Relaxed surfaces of HoCoC (P42/mmc)

Miller indices refer to the conventional cell with roughly a = 3.6 Å, c = 6.8 Å. A slab's termination, or an adsorbate's site, needn't be the most stable one. Unless it was free, the lattice is the bulk crystal's, which may come from another functional.

A (101) slab (32 C, 32 Co and 32 Ho atoms, net moment 1.1 μB), relaxed in r2SCAN:
96
Lattice="8.5454 0 0 2.4153 13.1132 0 0 0 28.1377" pbc="T T F"
Co 1.593 3.396 8.216
Co 9.178 5.554 8.267
Ho 6.888 3.21 8.597
Ho 3.742 9.721 8.619
Ho 5.131 6.39 8.654
Ho 10.807 13.006 8.658
C 2.677 5.236 8.836
C 0.516 2.217 9.137
C 7.47 5.499 9.092
Co 3.807 3.777 9.178
Co 2.195 7.045 9.167
C 5.768 8.654 9.189
C 4.311 11.968 9.229
C 4.752 2.224 9.265
C 1.625 8.76 9.282
C 8.683 12.042 9.322
Co 5.555 0.6 9.416
Co 9.445 10.404 9.472
Ho 2.634 1.143 10.039
Ho 7.984 7.79 9.97
Ho 6.505 11.009 9.973
Ho 0.853 4.372 10.492
Co 6.598 5.142 10.731
Co 8.205 1.791 10.76
Co 5.056 8.341 10.846
Co 3.6 11.652 10.908
Ho 5.322 2.491 11.66
Ho 3.711 5.733 11.694
Ho 2.229 9.027 11.679
Ho 9.252 12.307 11.722
C 7.5 1.502 12.404
C 5.912 4.777 12.37
C 8.636 8.021 12.4
Co 7.883 9.679 12.361
C 7.084 11.302 12.412
Co 6.344 12.95 12.421
C 3.182 1.489 12.471
C 4.332 8.01 12.491
C 2.854 11.315 12.538
Co 2.45 3.129 12.604
Co 9.417 6.399 12.585
C 1.684 4.77 12.668
Ho 6.508 7.033 13.143
Ho 1.063 0.501 13.28
Ho 4.979 10.301 13.259
Ho 8.03 3.746 13.378
Co 6.714 1.15 14.019
Co 5.173 4.436 14.021
Co 3.605 7.658 14.117
Co 2.064 10.943 14.119
Ho 9.293 8.347 14.76
Ho 3.8 1.792 14.878
Ho 7.716 11.592 14.857
Ho 2.27 5.06 14.995
C 7.095 7.323 15.47
Co 6.328 8.964 15.533
C 5.924 0.779 15.599
C 4.446 4.084 15.646
Co 7.907 5.694 15.552
C 1.694 0.791 15.725
C 8.688 4.073 15.738
C 5.596 10.604 15.666
C 9.824 10.591 15.734
Co 4.849 12.257 15.716
Co 0.895 2.414 15.777
C 2.867 7.316 15.767
Ho 5.067 6.36 16.444
Ho 10.487 12.899 16.416
Ho 6.549 3.066 16.459
Ho 3.456 9.602 16.478
Co 5.179 0.441 17.23
Co 3.723 3.752 17.291
Co 2.181 6.951 17.406
Co 9.119 10.302 17.378
Ho 7.925 7.721 17.646
Ho 6.145 10.95 18.099
Ho 2.273 1.084 18.165
Ho 0.794 4.303 18.168
Co 7.879 1.689 18.666
Co 3.224 11.493 18.722
C 0.096 0.051 18.816
C 4.467 0.125 18.909
C 7.153 3.333 18.856
C 3.01 3.439 18.949
C 4.027 9.869 18.873
Co 6.583 5.048 18.971
C 1.309 6.594 19.046
Co 4.972 8.316 18.959
C 8.263 9.876 19
C 6.101 6.857 19.301
Ho 5.036 2.373 19.518
Ho 3.647 5.703 19.484
Ho 1.89 8.883 19.541
Ho 8.932 12.201 19.48
Co 8.146 6.539 19.871
Co 7.186 8.697 19.921

A (101) slab (16 C, 16 Co and 16 Ho atoms, net moment 0.1 μB), relaxed in r2SCAN with the first 20 atoms held:
48
Lattice="7.2376 0 0 3.6188 7.7413 0 0 0 27.3372" pbc="T T F"
Ho 3.619 5.87 11.67
Ho 7.238 5.87 11.67
Co 1.809 3.511 12.469
C 3.619 3.512 12.469
Co 5.428 3.513 12.47
C 7.238 3.512 12.469
C 5.428 7.383 12.469
C 9.047 7.383 12.469
Ho 3.619 1.154 13.269
Ho 7.238 1.154 13.269
Co 5.428 6.535 14.068
Co 9.047 6.538 14.07
Ho 3.619 4.179 14.869
Ho 7.238 4.179 14.869
Co 1.809 1.822 15.669
C 3.619 1.82 15.668
Co 5.428 1.819 15.668
C 7.238 1.82 15.668
C 5.428 5.691 15.668
C 9.047 5.691 15.668
Co 5.428 2.812 8.125
Co 1.809 2.877 8.174
Ho 3.626 7.511 8.626
Ho 7.231 7.511 8.626
C 1.809 1.316 9.153
C 5.428 1.302 9.157
C 3.623 5.125 9.197
Co 5.428 5.121 9.219
C 7.234 5.125 9.197
Co 9.047 5.103 9.251
Ho 3.623 2.802 10.163
Ho 7.233 2.802 10.163
Co 1.809 0.437 10.829
Co 5.428 0.42 10.817
Ho 3.628 7.206 16.418
Ho 7.228 7.206 16.418
Co 5.428 4.822 17.265
Co 9.047 4.867 17.282
Ho 3.61 2.45 18.127
Ho 7.246 2.45 18.127
Co 1.809 0.059 18.735
Co 9.047 7.72 18.712
C 3.618 0.055 18.832
C 7.239 0.055 18.832
C 5.428 4.006 18.919
C 9.047 4.007 18.917
Ho 3.629 5.457 19.484
Ho 7.227 5.457 19.484

A (001) slab (16 C, 16 Co and 16 Ho atoms, net moment 0.5 μB), relaxed in r2SCAN:
48
Lattice="7.2376 0 0 0 7.2376 0 0 0 29.0299" pbc="T T F"
Co 1.809 5.428 7.838
C 3.621 5.428 7.842
C 7.235 5.428 7.842
Co 5.428 5.428 7.96
Ho 0.008 3.672 9.445
Ho 3.61 3.672 9.445
Ho 0.008 7.185 9.445
Ho 3.61 7.185 9.445
Co 1.809 1.809 10.996
Co 5.428 1.809 10.99
C 1.809 0.004 11.098
C 5.428 0.009 11.089
C 1.809 3.615 11.098
C 5.428 3.61 11.089
Co 1.809 5.428 11.138
Co 5.428 5.428 11.076
Ho 3.625 0.013 12.814
Ho 7.232 0.013 12.814
Ho 3.625 3.606 12.814
Ho 7.232 3.606 12.814
Co 1.809 1.809 14.543
C 3.622 1.809 14.528
Co 5.428 1.809 14.539
C 7.234 1.809 14.528
Co 1.809 5.428 14.487
C 3.622 5.428 14.502
Co 5.428 5.428 14.491
C 7.234 5.428 14.502
Ho 3.625 3.632 16.215
Ho 7.232 3.632 16.215
Ho 3.625 7.225 16.215
Ho 7.232 7.225 16.215
Co 1.809 1.809 17.892
C 1.809 3.623 17.931
C 5.428 3.628 17.941
C 1.809 7.234 17.931
C 5.428 7.229 17.941
Co 5.428 1.809 17.954
Co 1.809 5.428 18.033
Co 5.428 5.428 18.039
Ho 0.008 0.053 19.584
Ho 3.61 0.053 19.584
Ho 0.008 3.566 19.584
Ho 3.61 3.566 19.584
Co 5.428 1.809 21.07
Co 1.809 1.809 21.192
C 3.621 1.809 21.188
C 7.235 1.809 21.188

A (102) slab (40 C, 40 Co and 40 Ho atoms), relaxed in r2SCAN:
120
Lattice="7.2376 0 0 0 19.9213 0 0 0 27.7713" pbc="T T F"
C 5.428 17.638 8.03
C 1.809 7.714 8.071
Ho 0.042 8.999 8.822
Ho 3.577 8.999 8.822
Ho 3.701 18.926 8.835
Ho 7.155 18.926 8.835
Ho 0.017 3.896 8.946
Ho 3.602 3.896 8.946
Ho 3.653 13.873 8.919
Ho 7.203 13.873 8.919
C -0.001 1.475 8.971
C 3.619 1.475 8.971
C 3.62 11.46 8.98
C 7.237 11.46 8.98
Co 5.428 16.253 9.003
Co 5.428 1.49 9.08
Co 1.809 1.572 9.124
Co 1.809 6.396 9.117
Co 1.809 11.514 9.132
Co 5.428 11.489 9.072
Co 5.428 6.758 9.472
Co 1.809 16.771 9.585
C 1.809 14.981 10.043
C 5.428 5.006 10.06
C 1.809 4.949 10.191
C 5.428 14.89 10.187
Co 1.809 18.451 11.108
Co 5.428 8.581 11.16
Co 1.809 3.554 11.344
Co 5.428 3.662 11.34
Co 1.809 8.623 11.283
C 3.631 8.661 11.298
C 7.225 8.661 11.298
Co 1.809 13.605 11.309
C 0.004 18.62 11.322
C 3.614 18.62 11.322
Ho 3.623 1.198 11.416
Ho 7.233 1.198 11.416
Ho 0.02 6.148 11.43
Ho 3.599 6.148 11.43
Ho 3.636 11.155 11.427
Ho 7.221 11.155 11.427
Co 5.428 13.584 11.437
Ho 3.666 16.104 11.43
Ho 7.191 16.104 11.43
Co 5.428 18.648 11.36
C 1.809 12.366 12.639
C 1.809 2.348 12.699
C 5.428 2.394 12.653
C 5.428 12.298 12.724
Co 5.428 1.018 13.824
Ho 3.625 8.514 13.822
Ho 7.231 8.514 13.822
Co 1.809 11.015 13.835
Ho 0.003 18.469 13.847
Ho 3.616 18.469 13.847
Co 1.809 1.054 13.947
Ho 3.621 3.525 13.924
Ho 7.235 3.525 13.924
Co 1.809 6.045 13.9
C 3.625 6.017 13.886
Co 5.428 6.002 13.878
C 7.232 6.017 13.886
Co 5.428 10.978 13.936
Ho 0.006 13.48 13.949
Ho 3.613 13.48 13.949
Co 5.428 15.948 13.871
C 0.006 15.976 13.885
Co 1.809 15.991 13.893
C 3.613 15.976 13.885
C 1.809 9.695 15.048
C 5.428 9.627 15.132
C 1.809 19.599 15.119
C 5.428 19.645 15.073
Ho 0.047 5.89 16.341
Ho 3.572 5.89 16.341
Co 1.809 8.409 16.335
Ho 0.017 10.839 16.345
Ho 3.602 10.839 16.345
Ho 3.639 15.845 16.341
Ho 7.217 15.845 16.341
Ho 0.005 0.874 16.355
Ho 3.614 0.874 16.355
Co 1.809 3.345 16.411
C 3.623 3.374 16.449
C 7.233 3.374 16.449
Co 1.809 18.331 16.431
Co 5.428 18.439 16.427
Co 5.428 8.388 16.463
C 0.012 13.333 16.473
C 3.606 13.333 16.473
Co 5.428 13.37 16.489
Co 1.809 13.412 16.611
Co 5.428 3.543 16.663
C 1.809 7.103 17.584
C 5.428 17.045 17.58
C 5.428 7.013 17.729
C 1.809 16.988 17.711
Co 5.428 5.223 18.186
Co 1.809 15.236 18.3
Co 5.428 0.5 18.647
Co 5.428 10.479 18.639
Co 1.809 0.582 18.691
Co 1.809 10.505 18.7
Co 5.428 15.597 18.655
C 0.001 0.597 18.801
C 3.618 0.597 18.801
Co 1.809 5.741 18.768
C 0.001 10.534 18.792
C 3.618 10.534 18.792
Ho 3.636 18.097 18.826
Ho 7.221 18.097 18.826
Ho 0.083 3.068 18.936
Ho 3.536 3.068 18.936
Ho 0.034 8.121 18.852
Ho 3.585 8.121 18.852
Ho 3.66 12.994 18.949
Ho 7.196 12.994 18.949
C 1.809 4.355 19.742
C 5.428 14.279 19.7

A (110) slab (16 C, 16 Co and 16 Ho atoms, net moment 4.2 μB), relaxed in r2SCAN:
48
Lattice="8.5454 0 0 2.4153 8.1969 0 0 0 25.5756" pbc="T T F"
Ho 5.318 7.172 8.796
Ho 5.418 1.236 9.003
Ho 2.803 4.912 9.003
Co 0.408 0.155 9.114
Co 2.406 1.745 9.108
Ho 8.383 3.074 9.05
Co 5.814 4.403 9.108
Co 7.812 5.993 9.114
C 7.635 0.961 9.858
C 9.131 5.187 9.858
C 3.351 7.01 10.118
C 7.285 7.335 10.118
C 2.066 2.998 10.306
C 6.154 3.149 10.306
Co 6.977 1.868 11.31
Co 9.789 4.28 11.31
Ho 9.591 7.172 11.297
Co 4.208 0.101 11.473
Co 4.012 6.047 11.473
Ho 1.361 0.926 11.583
Ho 6.86 5.222 11.583
Ho 4.11 3.074 11.674
C 7.722 1.015 12.743
C 9.044 5.133 12.743
C 3.449 1.015 12.832
C 4.772 5.133 12.832
Ho 8.383 3.074 13.902
Ho 5.634 0.926 13.993
Ho 2.587 5.222 13.993
Co 8.481 0.101 14.103
Co 8.285 6.047 14.103
Co 2.704 1.868 14.265
Co 5.516 4.28 14.265
Ho 5.318 7.172 14.278
C 6.339 2.998 15.269
C 1.881 3.149 15.269
C 7.623 7.01 15.458
C 3.012 7.335 15.458
C 3.362 0.961 15.717
C 4.858 5.187 15.717
Co 4.681 0.155 16.461
Co 6.679 1.745 16.468
Ho 4.11 3.074 16.526
Co 1.542 4.403 16.468
Co 3.54 5.993 16.461
Ho 1.145 1.236 16.573
Ho 7.076 4.912 16.573
Ho 9.591 7.172 16.779
